Relaxed crystal structures

AgInS2 (R3m), relaxed in r2SCAN:
{"group": "R3m", "cell": {"a": 3.825, "c": 20.759}, "sites": [["In", "3a", 0, 0, 0], ["Ag", "3a", 0, 0, 0.1519], ["S", "3a", 0, 0, 0.2687], ["S", "3a", 0, 0, 0.7421]]}
